Relaxed point defects in GeHf2SnPt2 (P-4m2)

Each is one defect in a periodic cell, named by the atoms that it adds and removes. Nearby atoms may have rearranged, and its site needn't be the most stable one. Unless it was free, the lattice is the bulk crystal's, which may come from another functional.

Sn in place of one Hf atom (Ge18Hf35Pt36Sn19, charge +4), relaxed in r2SCAN+rVV10:
108
Lattice="-4.3993 -13.1979 0 -8.7986 8.7986 -6.2292 4.3993 4.3993 -12.4585" pbc="T T T"
Pt -4.402 6.612 -17.18
Pt -4.392 11.012 -17.191
Sn -6.562 -2.223 -15.569
Sn -8.81 -0.012 -15.577
Hf -4.401 -0.012 -15.583
Sn -6.589 2.217 -15.574
Sn -2.203 2.195 -15.571
Hf -4.393 4.408 -15.573
Sn -6.605 6.599 -15.583
Sn -2.194 6.599 -15.579
Hf -4.403 8.792 -15.572
Pt -2.198 -4.414 -13.965
Pt -6.615 -0.004 -13.96
Pt -2.218 -0.009 -13.964
Pt -6.608 4.398 -13.966
Pt -2.202 4.398 -13.97
Pt -6.6 8.793 -13.972
Pt -2.207 8.794 -13.967
Hf -2.213 -6.613 -12.468
Ge -4.401 -4.399 -12.463
Ge -0.013 -4.398 -12.467
Hf -6.613 -2.216 -12.455
Hf -2.218 -2.216 -12.46
Ge -0.001 -0.002 -12.463
Hf -2.211 2.195 -12.466
Hf 2.188 2.195 -12.469
Ge -4.398 4.396 -12.458
Ge -0.002 4.4 -12.472
Hf -6.606 6.592 -12.465
Hf -2.205 6.594 -12.463
Ge -4.402 8.796 -12.459
Hf 2.19 -2.206 -12.45
Ge -8.795 0.008 -12.372
Ge -4.4 -0.006 -12.449
Hf -6.617 2.21 -12.448
Pt -4.407 -6.605 -10.959
Pt -0.013 -6.611 -10.956
Pt -4.418 -2.197 -10.958
Pt -0.014 -2.216 -10.953
Pt -4.411 2.187 -10.959
Pt -0.006 2.199 -10.963
Pt -4.405 6.592 -10.958
Pt -8.809 -2.205 -10.948
Pt -8.811 2.197 -10.939
Sn -2.232 -6.563 -9.352
Sn -2.215 -2.204 -9.351
Sn 2.189 2.195 -9.351
Hf -4.407 4.391 -9.35
Hf -0.012 4.394 -9.356
Sn -6.604 6.593 -9.357
Hf -8.808 -4.41 -9.349
Hf -4.431 -4.394 -9.345
Hf -0.015 -4.4 -9.329
Sn -11.011 -2.195 -9.349
Sn -6.61 -2.198 -9.338
Hf -8.812 -0.009 -9.309
Hf -4.417 -0.009 -9.339
Hf -0.021 -0.02 -9.349
Sn -6.603 2.198 -9.337
Sn -2.201 2.196 -9.35
Hf -8.809 4.395 -9.343
Sn -2.207 6.597 -9.349
Pt -11.002 -4.409 -7.751
Pt -2.189 -8.792 -7.734
Pt -6.614 -4.405 -7.737
Pt -2.216 -4.404 -7.737
Pt -11.016 -0.01 -7.722
Pt -6.607 -0.006 -7.729
Pt -2.209 -0.01 -7.747
Pt -6.607 4.395 -7.738
Pt -2.194 4.392 -7.745
Ge -4.397 -8.787 -6.234
Hf -6.607 -6.61 -6.236
Hf -2.212 -6.591 -6.22
Ge -8.797 -4.405 -6.24
Ge -4.412 -4.398 -6.231
Ge -0.013 -4.393 -6.226
Hf -10.994 -2.219 -6.234
Hf -6.609 -2.208 -6.226
Hf -2.22 -2.208 -6.234
Ge -8.806 0.008 -6.227
Ge -4.402 -0.003 -6.233
Ge -0.008 0.001 -6.245
Hf -6.597 2.193 -6.228
Hf -2.207 2.185 -6.245
Hf 2.196 2.183 -6.236
Ge -8.789 4.409 -6.238
Ge -4.394 4.395 -6.239
Hf -6.589 6.589 -6.242
Pt -8.801 -6.607 -4.727
Pt -4.407 -6.611 -4.725
Pt -8.807 -2.206 -4.721
Pt -4.411 -2.209 -4.723
Pt -0.009 -2.21 -4.737
Pt -4.398 2.194 -4.729
Pt -0.001 2.203 -4.744
Hf -0.006 -0.013 -3.158
Hf -4.406 -8.811 -3.117
Sn -6.598 -6.606 -3.117
Sn -2.212 -6.596 -3.107
Hf -4.414 -4.41 -3.116
Sn -2.206 -2.205 -3.125
Hf -4.404 -0.009 -3.129
Sn -2.198 2.196 -3.13
Hf -4.391 4.377 -3.117
Pt -2.203 -4.403 -1.501
Pt -2.204 -0.008 -1.523
Ge 0.001 0.017 -0.093

Sn in place of one Hf atom (Ge18Hf35Pt36Sn19, charge +3, atomic moments summing to 0.7 μB), loosely relaxed in r2SCAN+rVV10:
108
Lattice="-4.3993 -13.1979 0 -8.7986 8.7986 -6.2292 4.3993 4.3993 -12.4585" pbc="T T T"
Pt -4.396 6.611 -17.182
Pt -4.392 11.005 -17.189
Sn -6.565 -2.218 -15.573
Sn -8.807 -0.009 -15.569
Hf -4.391 -0.012 -15.582
Sn -6.576 2.222 -15.575
Hf -4.383 4.413 -15.572
Sn -6.6 6.6 -15.58
Sn -2.189 6.602 -15.577
Hf -4.401 8.792 -15.572
Pt -2.19 -4.411 -13.962
Pt -6.601 0.002 -13.963
Pt -2.208 -0.008 -13.963
Pt -6.601 4.397 -13.966
Pt -2.194 4.399 -13.968
Pt -6.599 8.794 -13.969
Pt -2.199 8.797 -13.966
Hf -2.204 -6.611 -12.463
Ge -4.395 -4.399 -12.462
Ge -0.002 -4.402 -12.46
Hf -6.606 -2.21 -12.457
Hf -2.21 -2.213 -12.459
Ge -4.399 -0.001 -12.457
Ge -0.001 -0.004 -12.461
Hf -2.205 2.196 -12.464
Hf 2.194 2.195 -12.464
Ge -4.394 4.397 -12.46
Ge 0.003 4.4 -12.467
Hf -6.601 6.592 -12.462
Hf -2.199 6.596 -12.461
Ge -4.399 8.796 -12.46
Hf 2.197 -2.204 -12.448
Ge -8.796 0.006 -12.389
Hf -6.61 2.208 -12.445
Pt -4.4 -6.604 -10.956
Pt 0.001 -6.603 -10.953
Pt -4.41 -2.195 -10.959
Pt -0.008 -2.213 -10.954
Pt -4.405 2.19 -10.957
Pt -0.002 2.197 -10.96
Pt -4.399 6.594 -10.956
Pt -8.804 -2.204 -10.949
Pt -8.806 2.202 -10.94
Sn -2.22 -6.571 -9.35
Sn -6.599 6.595 -9.354
Hf -8.802 -4.406 -9.347
Hf -4.426 -4.389 -9.346
Hf -0.011 -4.397 -9.333
Sn -11.004 -2.195 -9.348
Sn -6.603 -2.194 -9.341
Sn -2.21 -2.201 -9.35
Hf -8.807 -0.006 -9.313
Hf -4.411 -0.007 -9.339
Hf -0.02 -0.021 -9.348
Sn -6.599 2.199 -9.337
Sn -2.2 2.196 -9.348
Sn 2.188 2.189 -9.35
Hf -8.802 4.397 -9.343
Hf -4.402 4.391 -9.347
Hf -0.01 4.391 -9.348
Sn -2.201 6.599 -9.347
Pt -2.198 -8.796 -7.73
Pt -10.994 -4.406 -7.75
Pt -6.605 -4.401 -7.737
Pt -2.211 -4.403 -7.737
Pt -11.008 -0.005 -7.723
Pt -6.601 -0.002 -7.73
Pt -2.207 -0.008 -7.743
Pt -6.6 4.397 -7.735
Pt -2.193 4.393 -7.741
Ge -4.396 -8.794 -6.234
Hf -6.6 -6.606 -6.235
Hf -2.207 -6.592 -6.22
Ge -8.794 -4.403 -6.236
Ge -4.406 -4.399 -6.23
Ge -0.007 -4.396 -6.229
Hf -10.99 -2.215 -6.237
Hf -6.602 -2.204 -6.228
Hf -2.211 -2.207 -6.233
Ge -8.799 0.007 -6.225
Ge -4.398 -0.004 -6.231
Ge -0.004 -0.002 -6.242
Hf -6.592 2.194 -6.227
Hf -2.203 2.187 -6.241
Hf 2.196 2.186 -6.233
Ge -8.79 4.406 -6.233
Ge -4.392 4.394 -6.235
Hf -6.584 6.594 -6.24
Pt -8.793 -6.607 -4.727
Pt -4.401 -6.608 -4.723
Pt -8.8 -2.202 -4.723
Pt -4.403 -2.207 -4.722
Pt -0.003 -2.207 -4.733
Pt -4.393 2.194 -4.728
Pt 0.001 2.202 -4.739
Hf -4.399 -8.811 -3.116
Sn -6.593 -6.606 -3.115
Sn -2.206 -6.597 -3.106
Hf -4.405 -4.409 -3.114
Sn -6.596 -2.202 -3.113
Sn -2.2 -2.204 -3.122
Hf -4.397 -0.008 -3.124
Hf -0.001 -0.01 -3.149
Sn -2.193 2.197 -3.125
Hf -4.382 4.376 -3.115
Pt -2.197 -4.401 -1.5
Pt -2.2 -0.006 -1.518
Ge 0.007 0.005 -0.077

One interstitial Pt atom (Ge18Hf36Pt37Sn18, charge +3, atomic moments summing to 0.9 μB), relaxed in r2SCAN+rVV10:
109
Lattice="-4.3993 -13.1979 0 -8.7986 8.7986 -6.2292 4.3993 4.3993 -12.4585" pbc="T T T"
Pt -6.583 -0.023 -17.224
Pt -4.396 6.598 -17.184
Pt -4.395 10.99 -17.177
Hf -4.391 4.41 -15.568
Sn -6.599 6.602 -15.578
Sn -2.198 6.6 -15.579
Hf -4.405 8.783 -15.565
Sn -6.602 -2.271 -15.52
Hf -8.844 -0.011 -15.522
Hf -4.35 0.015 -15.504
Sn -6.598 2.27 -15.53
Pt -2.193 -4.394 -13.971
Pt -6.6 0.002 -13.963
Pt -2.198 4.397 -13.971
Pt -6.594 8.801 -13.97
Pt -2.166 0.001 -13.948
Pt -6.595 4.427 -13.946
Pt -2.196 8.771 -13.939
Hf -2.206 -6.593 -12.465
Ge -4.394 -4.398 -12.457
Ge 0.002 -4.372 -12.481
Hf -2.194 -2.206 -12.452
Ge -8.825 -0.001 -12.458
Ge -4.379 -0.001 -12.451
Ge 0.012 0.004 -12.456
Hf -6.601 2.208 -12.453
Hf -2.187 2.203 -12.454
Hf 2.195 2.195 -12.457
Ge -4.396 4.396 -12.457
Ge -0.003 4.402 -12.461
Hf -6.596 6.613 -12.453
Hf -2.197 6.58 -12.451
Ge -4.405 8.797 -12.458
Hf -6.598 -2.211 -12.444
Pt -4.391 -6.599 -10.952
Pt 0.015 -6.603 -10.957
Pt -8.802 -2.203 -10.951
Pt -4.397 -2.196 -10.955
Pt 0.004 -2.207 -10.953
Pt -8.804 2.197 -10.97
Pt -4.394 2.185 -10.962
Pt 0.006 2.199 -10.948
Pt -4.401 6.601 -10.946
Hf -8.798 -4.404 -9.356
Hf -4.387 -4.399 -9.352
Hf -8.797 0.004 -9.36
Sn -6.6 2.171 -9.368
Hf -8.802 4.395 -9.366
Hf -4.398 4.383 -9.363
Sn -2.2 -6.605 -9.343
Hf -0.004 -4.391 -9.337
Sn -10.999 -2.194 -9.343
Sn -6.599 -2.197 -9.349
Sn -2.198 -2.194 -9.347
Hf -4.396 -0.008 -9.342
Hf 0.005 -0.004 -9.342
Sn -2.2 2.192 -9.346
Sn 2.193 2.202 -9.34
Hf -0.01 4.394 -9.345
Sn -6.599 6.592 -9.343
Sn -2.197 6.592 -9.348
Pt -6.571 -4.402 -7.756
Pt -10.996 0.044 -7.775
Pt -6.599 4.347 -7.782
Pt -2.227 -8.799 -7.722
Pt -10.997 -4.399 -7.707
Pt -2.196 -4.397 -7.745
Pt -6.601 -0.01 -7.739
Pt -2.195 -0.002 -7.736
Pt -2.211 4.394 -7.736
Ge -8.702 -4.383 -6.306
Hf -10.986 -2.089 -6.271
Ge -8.796 0.021 -6.251
Ge -8.802 4.376 -6.251
Ge -4.406 4.385 -6.251
Hf -6.622 6.475 -6.279
Ge -4.413 -8.797 -6.229
Hf -6.601 -6.611 -6.238
Hf -2.215 -6.592 -6.233
Ge -4.395 -4.392 -6.234
Ge -0.005 -4.394 -6.229
Hf -6.587 -2.198 -6.23
Hf -2.196 -2.2 -6.23
Ge -4.396 0.005 -6.239
Ge -0.004 0.004 -6.234
Hf -6.596 2.179 -6.234
Hf -2.195 2.194 -6.229
Hf 2.193 2.19 -6.225
Pt -8.828 -6.582 -4.727
Pt -4.414 -6.59 -4.726
Pt -8.8 -2.199 -4.72
Pt -4.398 -2.192 -4.726
Pt 0.004 -2.188 -4.721
Pt -4.397 2.212 -4.727
Pt 0.002 2.197 -4.716
Hf -4.403 -8.79 -3.132
Sn -6.602 -6.584 -3.117
Sn -2.203 -6.576 -3.135
Hf -4.389 -4.391 -3.118
Sn -6.59 -2.197 -3.114
Sn -2.199 -2.196 -3.121
Hf -4.405 0.004 -3.124
Hf 0 0.002 -3.124
Sn -2.201 2.207 -3.122
Hf -4.392 4.39 -3.108
Pt -2.188 -4.39 -1.51
Pt -2.224 0.004 -1.522
Ge -0.083 -0.003 -0.075
Hf -2.196 -6.584 -0.003

Ge in place of one Pt atom (Ge19Hf36Pt35Sn18, charge +4), relaxed in r2SCAN+rVV10:
108
Lattice="-4.3993 -13.1979 0 -8.7986 8.7986 -6.2292 4.3993 4.3993 -12.4585" pbc="T T T"
Pt -4.385 6.612 -17.175
Pt -4.394 11.021 -17.185
Sn -6.578 -2.211 -15.579
Hf -4.383 -0.018 -15.578
Sn -2.197 2.202 -15.569
Hf -4.377 4.423 -15.573
Sn -6.584 6.615 -15.581
Sn -2.183 6.608 -15.569
Hf -4.386 8.808 -15.569
Hf -8.797 -0.081 -15.503
Sn -6.549 2.205 -15.539
Pt -2.181 -4.41 -13.954
Pt -6.608 0.008 -13.98
Pt -2.205 -0.002 -13.969
Pt -6.607 4.4 -13.977
Pt -2.196 4.404 -13.967
Pt -6.595 8.798 -13.975
Pt -2.191 8.805 -13.963
Ge -0.001 -4.243 -12.573
Hf -2.294 -6.608 -12.509
Ge -4.415 -4.379 -12.462
Hf -6.61 -2.193 -12.46
Hf -2.235 -2.181 -12.455
Ge -4.408 0.012 -12.46
Ge -0.012 -0.004 -12.469
Hf -2.212 2.197 -12.461
Hf 2.173 2.177 -12.457
Ge -4.397 4.398 -12.458
Ge -0.019 4.38 -12.467
Hf -6.594 6.601 -12.463
Hf -2.205 6.603 -12.458
Ge -4.403 8.805 -12.465
Ge -8.804 0.005 -12.438
Hf -6.609 2.202 -12.44
Pt -4.392 -6.598 -10.955
Ge 0 -6.61 -10.975
Pt -8.806 -2.192 -10.956
Pt -4.418 -2.192 -10.954
Pt -0.002 -2.221 -10.957
Pt -4.411 2.201 -10.955
Pt -0.01 2.19 -10.955
Pt -4.401 6.604 -10.957
Pt -8.803 2.198 -10.944
Hf -8.802 -4.399 -9.352
Sn -11.006 -2.2 -9.37
Sn -2.226 -2.186 -9.354
Sn -2.216 2.19 -9.351
Sn 2.181 2.183 -9.358
Hf -0.017 4.376 -9.355
Sn -6.604 6.593 -9.354
Sn -2.261 -6.596 -9.311
Hf -4.424 -4.378 -9.35
Hf -0.001 -4.317 -9.268
Sn -6.619 -2.191 -9.341
Hf -8.802 0.001 -9.335
Hf -4.414 0.005 -9.338
Hf -0.007 -0.011 -9.345
Sn -6.604 2.201 -9.336
Hf -8.796 4.399 -9.337
Hf -4.399 4.399 -9.348
Sn -2.207 6.601 -9.343
Pt -2.19 -8.796 -7.757
Pt -2.197 -4.402 -7.752
Pt -11.008 -4.396 -7.733
Pt -6.605 -4.395 -7.738
Pt -11.01 -0.007 -7.724
Pt -6.607 0.002 -7.729
Pt -2.204 -0.007 -7.744
Pt -6.593 4.401 -7.737
Pt -2.196 4.395 -7.75
Ge -4.405 -8.795 -6.251
Hf -10.896 -2.204 -6.284
Ge -0.004 -0.007 -6.254
Ge -8.794 8.643 -6.35
Hf -6.591 -6.607 -6.238
Hf -2.194 -6.601 -6.218
Ge -8.785 -4.42 -6.23
Ge -4.409 -4.398 -6.234
Ge -0.006 -4.402 -6.21
Hf -6.595 -2.199 -6.227
Hf -2.208 -2.202 -6.234
Ge -8.786 0.023 -6.226
Ge -4.403 0.001 -6.234
Hf -10.966 2.22 -6.223
Hf -6.582 2.204 -6.226
Hf -2.204 2.192 -6.246
Hf 2.202 2.197 -6.246
Ge -8.789 4.405 -6.236
Ge -4.388 4.39 -6.236
Hf -6.562 6.574 -6.227
Pt -8.782 -6.607 -4.718
Pt -4.392 -6.599 -4.731
Pt -8.806 -2.198 -4.72
Pt -4.4 -2.198 -4.724
Pt 0 -2.204 -4.736
Pt -4.389 2.199 -4.72
Pt 0.004 2.2 -4.747
Hf -4.396 -8.807 -3.164
Hf 0.001 0 -3.171
Hf -8.785 -8.806 -3.113
Sn -6.583 -6.6 -3.118
Sn -2.207 -6.593 -3.111
Hf -4.399 -4.398 -3.119
Sn -2.197 -2.206 -3.125
Hf -4.394 -0.003 -3.121
Sn -2.19 2.197 -3.14
Pt -2.2 -4.398 -1.505
Pt -2.183 0.004 -1.501

Ge in place of one Hf atom (Ge19Hf35Pt36Sn18, charge +4), loosely relaxed in r2SCAN+rVV10:
108
Lattice="-4.3993 -13.1979 0 -8.7986 8.7986 -6.2292 4.3993 4.3993 -12.4585" pbc="T T T"
Pt -4.412 6.602 -17.185
Pt -4.407 10.995 -17.191
Sn -6.607 -2.206 -15.579
Hf -8.801 -0.002 -15.598
Hf -4.426 -0.008 -15.587
Sn -6.6 2.209 -15.553
Hf -4.431 4.4 -15.582
Sn -6.615 6.612 -15.571
Sn -2.204 6.597 -15.578
Hf -4.411 8.795 -15.577
Pt -2.211 -4.401 -13.971
Pt -6.615 -0.003 -13.979
Pt -2.228 0.008 -13.989
Pt -6.613 4.402 -13.966
Pt -2.223 4.388 -13.987
Pt -6.607 8.796 -13.971
Pt -2.208 8.794 -13.972
Hf -2.194 -6.604 -12.474
Ge -4.407 -4.396 -12.465
Ge -0.05 -4.331 -12.471
Hf -6.611 -2.204 -12.466
Hf -2.237 -2.183 -12.464
Ge -8.808 0.008 -12.464
Ge -4.415 0.008 -12.463
Ge -0.022 0.002 -12.47
Hf -2.225 2.194 -12.468
Hf 2.168 2.171 -12.469
Ge -4.407 4.404 -12.454
Ge -0.006 4.398 -12.468
Hf -6.611 6.599 -12.451
Hf -2.208 6.59 -12.467
Ge -4.404 8.802 -12.466
Hf 2.178 -2.216 -12.443
Hf -6.619 2.194 -12.444
Pt -4.388 -6.606 -10.965
Pt 0.078 -6.576 -11.029
Pt -8.802 -2.201 -10.952
Pt -4.416 -2.198 -10.955
Pt -0.022 -2.194 -10.952
Pt -4.415 2.2 -10.951
Pt -0.018 2.193 -10.964
Pt -8.815 2.189 -10.929
Pt -4.408 6.604 -10.945
Sn -2.171 -6.59 -9.373
Hf -4.396 -4.41 -9.359
Sn -10.997 -2.189 -9.368
Sn -6.594 -2.201 -9.352
Sn -2.21 2.197 -9.35
Sn 2.188 2.199 -9.359
Hf 0.001 4.389 -9.365
Sn -2.19 6.595 -9.357
Hf -8.789 -4.395 -9.345
Hf -0.006 -4.394 -9.347
Sn -2.215 -2.197 -9.344
Hf -8.803 -0.021 -9.33
Hf -4.408 0 -9.341
Hf -0.021 -0.001 -9.345
Sn -6.607 2.211 -9.341
Hf -8.809 4.395 -9.327
Hf -4.399 4.401 -9.342
Sn -6.59 6.641 -9.328
Pt -2.191 -8.797 -7.763
Pt -6.588 -4.409 -7.745
Pt -2.197 -4.416 -7.745
Pt -10.978 -4.312 -7.666
Pt -11.017 -0.089 -7.658
Pt -6.606 0 -7.733
Pt -2.208 -0.007 -7.734
Pt -6.602 4.425 -7.741
Pt -2.192 4.392 -7.747
Ge -4.394 -8.801 -6.242
Hf -6.58 -6.625 -6.234
Hf -2.199 -6.617 -6.231
Ge -8.732 -4.443 -6.231
Ge -4.392 -4.408 -6.235
Ge -0.009 -4.39 -6.221
Ge -11.025 -2.223 -6.224
Hf -6.617 -2.212 -6.247
Hf -2.213 -2.214 -6.228
Ge -8.774 0.036 -6.235
Ge -4.4 -0.004 -6.227
Ge -0.005 0.002 -6.231
Hf -6.589 2.222 -6.232
Hf -2.197 2.193 -6.237
Hf 2.194 2.195 -6.25
Ge -8.807 4.403 -6.244
Ge -4.39 4.402 -6.239
Hf -6.603 6.614 -6.226
Pt -8.895 -2.212 -4.803
Pt -8.803 -6.604 -4.728
Pt -4.391 -6.619 -4.711
Pt -4.426 -2.21 -4.723
Pt -0.004 -2.195 -4.703
Pt -4.402 2.2 -4.727
Pt -0.003 2.196 -4.718
Hf -4.406 -8.819 -3.105
Sn -6.604 -6.602 -3.122
Sn -2.209 -6.63 -3.098
Hf -4.42 -4.417 -3.117
Sn -6.635 -2.203 -3.14
Sn -2.211 -2.206 -3.119
Hf -4.418 -0.009 -3.127
Hf -0.003 0.002 -3.105
Sn -2.208 2.197 -3.12
Hf -4.406 4.396 -3.118
Pt -2.216 -4.426 -1.514
Pt -2.211 -0.006 -1.518
Ge -0.02 -0.016 -0.012

One interstitial Ge atom (Ge19Hf36Pt36Sn18, charge +4), loosely relaxed in r2SCAN+rVV10:
109
Lattice="-4.3993 -13.1979 0 -8.7986 8.7986 -6.2292 4.3993 4.3993 -12.4585" pbc="T T T"
Ge -6.605 -0.004 -17.328
Pt -4.401 6.597 -17.187
Pt -4.395 10.99 -17.193
Hf -4.397 4.403 -15.576
Sn -6.6 6.605 -15.577
Sn -2.198 6.6 -15.58
Hf -4.409 8.781 -15.573
Sn -6.598 -2.276 -15.509
Hf -8.808 -0.001 -15.54
Hf -4.38 -0.012 -15.516
Sn -6.601 2.277 -15.507
Pt -2.198 -4.395 -13.975
Pt -2.185 0.001 -13.964
Pt -2.208 4.392 -13.974
Pt -6.595 8.803 -13.971
Pt -6.596 -0.007 -13.942
Pt -6.594 4.432 -13.94
Pt -2.198 8.76 -13.938
Hf -2.218 -6.587 -12.467
Ge -4.391 -4.393 -12.46
Ge -0.009 -4.367 -12.479
Hf -2.197 -2.202 -12.46
Ge 0.001 0.004 -12.464
Hf -2.193 2.197 -12.461
Hf 2.183 2.192 -12.466
Ge -8.789 4.416 -12.458
Ge -4.393 4.404 -12.457
Ge -0.009 4.404 -12.469
Ge -4.398 8.8 -12.459
Hf -6.602 -2.217 -12.437
Ge -8.799 0.002 -12.444
Ge -4.389 0.001 -12.447
Hf -6.596 2.2 -12.446
Hf -6.602 6.618 -12.447
Hf -2.206 6.569 -12.449
Pt -4.395 -6.608 -10.956
Pt -0.002 -6.585 -10.963
Pt -4.394 -2.203 -10.954
Pt 0.001 -2.2 -10.955
Pt -8.8 2.203 -10.96
Pt -4.391 2.192 -10.956
Pt 0.005 2.196 -10.956
Pt -8.804 -2.207 -10.946
Pt -4.402 6.597 -10.94
Hf -8.801 -4.405 -9.353
Hf -4.381 -4.408 -9.356
Hf -8.801 0.001 -9.359
Sn -6.593 2.186 -9.36
Hf -8.805 4.398 -9.36
Hf -4.397 4.386 -9.352
Sn -6.589 -6.598 -9.349
Sn -2.196 -6.599 -9.345
Hf -0.004 -4.387 -9.341
Sn -10.999 -2.193 -9.346
Sn -6.593 -2.198 -9.348
Sn -2.196 -2.191 -9.348
Hf -4.395 -0.011 -9.345
Hf 0.003 -0.003 -9.347
Sn -2.192 2.199 -9.35
Sn 2.205 2.207 -9.348
Hf -0.001 4.39 -9.348
Sn -6.6 6.599 -9.346
Pt -6.562 -4.404 -7.758
Pt -10.999 0.038 -7.769
Pt -6.602 4.36 -7.765
Pt -2.2 -8.803 -7.736
Pt -11 -4.401 -7.711
Pt -2.188 -4.401 -7.742
Pt -6.601 -0.008 -7.744
Pt -2.195 -0.002 -7.739
Pt -2.198 4.393 -7.742
Ge -8.667 -4.403 -6.305
Hf -11.008 -2.083 -6.269
Ge -4.385 4.379 -6.251
Hf -6.599 6.477 -6.27
Ge -4.39 -8.793 -6.235
Hf -6.584 -6.619 -6.233
Hf -2.201 -6.598 -6.236
Ge -4.386 -4.389 -6.239
Hf -6.589 -2.194 -6.234
Hf -2.197 -2.205 -6.233
Ge -8.792 0.023 -6.248
Ge -4.389 0.011 -6.242
Ge 0.004 0.012 -6.239
Hf -6.602 2.177 -6.233
Hf -2.198 2.191 -6.234
Hf 2.196 2.192 -6.23
Ge -8.805 4.382 -6.247
Pt -8.802 -6.606 -4.729
Pt -4.402 -6.59 -4.729
Pt -8.811 -2.199 -4.732
Pt -4.403 -2.198 -4.734
Pt 0 -2.185 -4.717
Pt -4.402 2.206 -4.733
Pt 0.001 2.201 -4.722
Hf -4.405 -8.79 -3.131
Sn -6.597 -6.589 -3.122
Sn -2.199 -6.577 -3.132
Hf -4.395 -4.393 -3.121
Sn -6.607 -2.203 -3.126
Sn -2.205 -2.194 -3.128
Hf -4.42 -0.004 -3.133
Hf -0.006 0.004 -3.127
Sn -2.202 2.207 -3.128
Hf -4.394 4.383 -3.112
Pt -2.198 -4.391 -1.512
Pt -2.241 0.004 -1.534
Ge -0.138 0.007 -0.083
Hf -2.205 -6.583 -0.005

Sn in place of one Hf atom (Ge18Hf35Pt36Sn19, charge +2), loosely relaxed in r2SCAN+rVV10:
108
Lattice="-4.3993 -13.1979 0 -8.7986 8.7986 -6.2292 4.3993 4.3993 -12.4585" pbc="T T T"
Pt -4.396 6.606 -17.184
Pt -4.402 10.994 -17.188
Sn -6.576 -2.207 -15.575
Sn -8.814 -0.01 -15.567
Hf -4.396 -0.009 -15.583
Sn -6.568 2.228 -15.576
Hf -4.386 4.408 -15.573
Sn -6.599 6.6 -15.577
Sn -2.193 6.6 -15.577
Hf -4.403 8.791 -15.576
Pt -2.189 -4.411 -13.96
Pt -6.598 0.009 -13.966
Pt -2.207 -0.008 -13.964
Pt -6.598 4.401 -13.966
Pt -2.193 4.397 -13.966
Pt -6.6 8.791 -13.967
Pt -2.199 8.794 -13.967
Hf -2.194 -6.615 -12.459
Ge -4.395 -4.4 -12.462
Ge 0.005 -4.403 -12.455
Hf -6.608 -2.207 -12.466
Hf -2.207 -2.211 -12.46
Hf 2.197 -2.205 -12.451
Ge -4.402 0.004 -12.464
Ge 0 -0.004 -12.461
Hf -6.611 2.21 -12.452
Hf -2.206 2.193 -12.461
Hf 2.197 2.19 -12.461
Ge -4.396 4.398 -12.461
Ge 0.005 4.396 -12.464
Hf -6.6 6.592 -12.46
Hf -2.199 6.594 -12.459
Ge -4.4 8.796 -12.462
Ge -8.788 0.006 -12.404
Pt -4.398 -6.606 -10.955
Pt -8.804 -2.202 -10.953
Pt -4.409 -2.194 -10.962
Pt -0.007 -2.212 -10.955
Pt -4.406 2.192 -10.957
Pt -0.004 2.195 -10.959
Pt -4.397 6.595 -10.954
Pt 0.007 -6.593 -10.948
Pt -8.805 2.205 -10.941
Sn -6.598 6.597 -9.35
Sn -2.211 -6.576 -9.348
Hf -8.801 -4.402 -9.348
Hf -4.418 -4.391 -9.347
Hf -0.004 -4.398 -9.334
Sn -11.002 -2.197 -9.348
Sn -6.603 -2.193 -9.346
Sn -2.207 -2.2 -9.349
Hf -8.807 -0.003 -9.319
Hf -4.409 -0.004 -9.342
Hf -0.017 -0.019 -9.346
Sn -6.6 2.2 -9.341
Sn -2.201 2.196 -9.349
Sn 2.182 2.181 -9.348
Hf -8.801 4.398 -9.34
Hf -4.402 4.392 -9.346
Hf -0.008 4.386 -9.341
Sn -2.2 6.598 -9.346
Pt -2.212 -8.802 -7.73
Pt -10.991 -4.404 -7.747
Pt -6.601 -4.399 -7.739
Pt -2.205 -4.399 -7.736
Pt -11.006 -0.005 -7.726
Pt -6.599 -0.001 -7.733
Pt -2.205 -0.006 -7.74
Pt -6.6 4.398 -7.734
Pt -2.195 4.395 -7.738
Ge -4.395 -8.798 -6.235
Hf -6.596 -6.604 -6.235
Hf -2.203 -6.595 -6.225
Ge -8.794 -4.401 -6.236
Ge -4.403 -4.399 -6.231
Ge -0.003 -4.395 -6.229
Hf -10.995 -2.215 -6.231
Hf -6.598 -2.203 -6.23
Hf -2.206 -2.206 -6.23
Ge -8.798 0.004 -6.227
Ge -4.398 -0.002 -6.231
Ge -0.002 -0.002 -6.238
Hf -6.595 2.195 -6.228
Hf -2.202 2.191 -6.236
Hf 2.193 2.19 -6.237
Ge -8.796 4.405 -6.229
Ge -4.395 4.396 -6.233
Hf -6.593 6.597 -6.231
Pt -8.792 -6.606 -4.728
Pt -4.399 -6.606 -4.724
Pt -8.794 -2.201 -4.726
Pt -4.401 -2.205 -4.723
Pt -0.001 -2.203 -4.728
Pt -4.395 2.194 -4.726
Pt 0 2.202 -4.734
Hf -4.398 -8.81 -3.116
Sn -6.594 -6.604 -3.115
Sn -2.204 -6.598 -3.109
Hf -4.404 -4.407 -3.113
Sn -6.596 -2.202 -3.115
Sn -2.199 -2.205 -3.12
Hf -4.397 -0.008 -3.121
Hf -0.001 -0.007 -3.138
Sn -2.193 2.194 -3.121
Hf -4.385 4.38 -3.115
Pt -2.197 -4.403 -1.503
Pt -2.201 -0.01 -1.515
Ge 0.012 -0.001 -0.059
